Relaxed structures: I4/mmm Li2CN2(100) on P63mc CdSe(10-10)

2 cells of Li2CN2(100) on 2 of CdSe(10-10), with [010] along [0001]; the film is strained by −0.8% and −3.0% in the plane and +1.7% along its normal. The learned potential PET-MAD placed the film on the substrate, for up to three pairs of terminations. DFT then relaxed up to 6 Å on each side of the interface, with the rest of the substrate held and the rest of the film rigid, and the same atoms of each slab alone.

The interface (20 C, 24 Cd, 40 Li, 40 N and 24 Se atoms), relaxed in r2SCAN+rVV10:
148
Lattice="0 7.0487 0 -8.6569 0 0 0 0 53.76" pbc="T T F"
Se -6.494 4.154 7.206
Se -2.165 4.154 7.206
Cd -6.49 6.536 8.043
Cd -2.161 6.536 8.043
Cd -4.328 3.524 8.555
Cd 0 3.524 8.555
Se -8.656 0.805 8.674
Se -4.327 0.805 8.674
Se -4.329 4.354 11.108
Se -0.001 4.354 11.108
Cd -8.656 7.003 11.194
Cd -4.328 7.003 11.194
Se -6.493 0.87 12.386
Se -2.164 0.87 12.386
Cd -6.493 3.523 12.386
Cd -2.164 3.523 12.386
Se -6.493 4.394 14.885
Se -2.164 4.394 14.885
Cd -6.493 7.047 14.885
Cd -2.164 7.047 14.885
Se -4.329 0.87 16.135
Se 0 0.87 16.135
Cd -4.329 3.523 16.135
Cd 0 3.523 16.135
Se -4.329 4.394 18.634
Se 0 4.394 18.634
Cd -4.329 7.047 18.634
Cd 0 7.047 18.634
Se -6.493 0.87 19.883
Se -2.164 0.87 19.883
Cd -6.493 3.523 19.883
Cd -2.164 3.523 19.883
Se -6.493 4.394 22.382
Se -2.164 4.394 22.382
Cd -6.493 7.047 22.382
Cd -2.164 7.047 22.382
Se -4.338 0.905 23.538
Se -8.644 0.843 23.644
Cd -0.015 3.495 23.62
Cd -4.315 3.555 23.641
Cd -4.344 0.006 25.995
Se -0.074 4.359 26.145
Cd -8.594 0.001 26.197
Se -4.322 4.366 26.18
Cd -6.546 3.12 26.694
Se -2.206 0.631 27.275
Cd -2.194 3.201 27.275
Se -6.403 0.708 27.467
N -2.097 3.232 29.649
C -0.866 3.13 29.827
Li -7.359 1.221 29.898
Li -2.861 1.237 29.866
N -8.327 3.014 29.999
Li -7.408 4.785 30.018
Li -2.956 4.994 30.016
N -8.209 6.512 30.028
C -0.767 6.551 30.174
N -1.978 6.601 30.323
C -5.17 1.34 31.742
N -3.944 1.393 31.698
Li -2.965 3.119 31.728
N -6.394 1.279 31.786
Li -7.418 2.997 31.818
N -6.423 4.747 31.802
C -5.199 4.797 31.788
N -3.974 4.856 31.767
Li -7.363 6.56 31.826
Li -3.03 6.653 31.901
Li -7.305 1.265 33.648
Li -3.104 1.371 33.637
N -8.313 3.017 33.65
N -2.106 3.117 33.611
C -0.88 3.066 33.632
Li -3.093 4.863 33.65
N -8.315 6.554 33.639
Li -7.329 4.787 33.651
N -2.11 6.649 33.697
C -0.885 6.602 33.663
N -6.438 1.236 35.497
C -5.216 1.311 35.498
N -3.994 1.387 35.495
Li -7.437 3.055 35.496
Li -2.994 3.086 35.497
N -6.438 4.761 35.497
C -5.216 4.835 35.498
N -3.994 4.911 35.495
Li -7.437 6.58 35.496
Li -2.994 6.611 35.497
Li -7.323 1.324 37.344
Li -3.109 1.293 37.344
N -2.11 2.998 37.345
N -8.323 3.149 37.342
C -0.887 3.073 37.345
Li -7.323 4.849 37.344
Li -3.109 4.818 37.344
N -2.11 6.523 37.345
C -0.887 6.598 37.345
N -8.323 6.673 37.342
N -6.438 1.236 39.193
C -5.216 1.311 39.193
N -3.994 1.387 39.19
Li -7.437 3.055 39.192
Li -2.994 3.086 39.192
N -6.438 4.761 39.193
C -5.216 4.835 39.193
N -3.994 4.911 39.19
Li -7.437 6.58 39.192
Li -2.994 6.611 39.192
Li -7.323 1.324 41.04
Li -3.109 1.293 41.04
N -2.11 2.998 41.041
N -8.323 3.149 41.038
C -0.887 3.073 41.041
Li -7.323 4.849 41.04
Li -3.109 4.818 41.04
N -2.11 6.523 41.041
C -0.887 6.598 41.041
N -8.323 6.673 41.038
N -6.438 1.345 42.874
C -5.214 1.309 42.878
N -3.991 1.273 42.876
Li -2.995 3.037 42.887
Li -7.432 3.104 42.886
C -5.214 4.834 42.878
N -3.991 4.798 42.876
N -6.438 4.87 42.874
Li -7.432 6.628 42.886
Li -2.995 6.562 42.887
Li -7.309 1.335 44.727
Li -3.111 1.278 44.73
N -2.106 3.041 44.748
C -0.882 3.07 44.748
Li -3.111 4.803 44.73
Li -7.309 4.86 44.727
N -2.106 6.565 44.748
C -0.882 6.594 44.748
N -8.314 3.099 44.751
N -8.314 6.623 44.751
N -6.426 1.338 46.541
Li -3.183 3.04 46.542
Li -7.218 3.098 46.535
N -6.426 4.862 46.541
Li -7.218 6.622 46.535
Li -3.183 6.565 46.542
C -5.2 1.307 46.561
N -3.975 1.275 46.555
C -5.2 4.831 46.561
N -3.975 4.799 46.555

The strained slab of I4/mmm Li2CN2(100) alone (20 C, 40 Li and 40 N atoms), relaxed in r2SCAN+rVV10:
100
Lattice="0 7.0487 0 -8.6569 0 0 0 0 30.24" pbc="T T F"
N -8.308 3.046 6.842
N -2.104 3.098 6.843
C -0.877 3.072 6.83
N -8.308 6.571 6.842
N -2.104 6.622 6.843
C -0.877 6.596 6.83
Li -7.491 1.286 6.853
Li -2.921 1.334 6.852
Li -7.491 4.81 6.853
Li -2.921 4.859 6.852
N -6.436 1.282 8.632
C -5.21 1.31 8.632
N -3.983 1.339 8.626
N -6.436 4.806 8.632
C -5.21 4.835 8.632
N -3.983 4.863 8.626
Li -7.424 3.045 8.657
Li -2.996 3.1 8.655
Li -7.424 6.57 8.657
Li -2.996 6.624 8.655
Li -7.318 1.278 10.499
Li -3.108 1.344 10.497
N -8.315 3.038 10.503
N -2.111 3.109 10.504
C -0.885 3.073 10.502
Li -7.318 4.803 10.499
Li -3.108 4.868 10.497
N -8.315 6.562 10.503
N -2.111 6.633 10.504
C -0.885 6.598 10.502
N -6.436 1.238 12.35
C -5.214 1.313 12.35
N -3.993 1.389 12.347
Li -7.435 3.058 12.348
Li -2.993 3.089 12.349
N -6.436 4.763 12.35
C -5.214 4.838 12.35
N -3.993 4.913 12.347
Li -7.435 6.582 12.348
Li -2.993 6.613 12.349
Li -7.321 1.326 14.197
Li -3.107 1.295 14.196
N -2.108 3.001 14.198
C -0.885 3.075 14.198
N -8.321 3.151 14.195
Li -3.107 4.82 14.196
Li -7.321 4.851 14.197
N -2.108 6.525 14.198
C -0.885 6.6 14.198
N -8.321 6.675 14.195
N -6.436 1.238 16.045
C -5.214 1.313 16.045
N -3.993 1.389 16.043
Li -7.435 3.058 16.044
Li -2.993 3.089 16.045
N -6.436 4.763 16.045
C -5.214 4.838 16.045
N -3.993 4.913 16.043
Li -7.435 6.582 16.044
Li -2.993 6.613 16.045
Li -7.321 1.326 17.892
Li -3.107 1.295 17.892
N -2.108 3.001 17.893
C -0.885 3.075 17.893
N -8.321 3.151 17.89
Li -3.107 4.82 17.892
Li -7.321 4.851 17.892
N -2.108 6.525 17.893
C -0.885 6.6 17.893
N -8.321 6.675 17.89
N -6.436 1.347 19.727
C -5.213 1.312 19.73
N -3.99 1.276 19.728
Li -2.994 3.04 19.739
Li -7.431 3.106 19.738
C -5.213 4.836 19.73
N -3.99 4.8 19.728
N -6.436 4.872 19.727
Li -7.431 6.63 19.738
Li -2.994 6.564 19.739
Li -7.307 1.338 21.58
Li -3.11 1.28 21.582
N -2.105 3.043 21.6
N -8.313 3.101 21.603
C -0.88 3.072 21.6
Li -3.11 4.805 21.582
Li -7.307 4.862 21.58
N -8.313 6.625 21.603
N -2.105 6.567 21.6
C -0.88 6.596 21.6
N -6.424 1.34 23.393
C -5.199 1.309 23.414
N -3.974 1.277 23.408
Li -3.181 3.043 23.394
Li -7.217 3.1 23.387
C -5.199 4.833 23.414
N -3.974 4.802 23.408
N -6.424 4.865 23.393
Li -7.217 6.625 23.387
Li -3.181 6.567 23.394
